Relaxed structures: Fm-3m LaTe(100) on Im-3m Fe(100)

2 cells of LaTe(100) on 5 of Fe(100), with [010] along [02-1]; the film is strained by −1.3% and −1.3% in the plane and +0.6% along its normal. The learned potential PET-MAD placed the film on the substrate, for up to three pairs of terminations. DFT then relaxed up to 6 Å on each side of the interface, with the rest of the substrate held and the rest of the film rigid, and the same atoms of each slab alone.

The strained slab of Fm-3m LaTe(100) alone (8 La and 8 Te atoms), relaxed in r2SCAN+rVV10:
16
Lattice="2.855 5.7099 0 -5.7099 2.855 0 0 0 24" pbc="T T F"
Te -2.836 1.427 6.838
Te -4.263 5.71 6.838
La -5.691 2.855 7.344
La -1.408 4.282 7.344
La -2.836 1.427 10.164
La -4.264 5.71 10.164
Te -5.691 2.855 10.496
Te -1.409 4.282 10.496
Te -2.838 1.429 13.54
Te -4.266 5.711 13.54
La -5.692 2.855 13.717
La -1.409 4.282 13.717
La -2.832 1.432 16.628
La -4.259 5.714 16.628
Te -5.687 2.859 17.065
Te -1.404 4.286 17.065
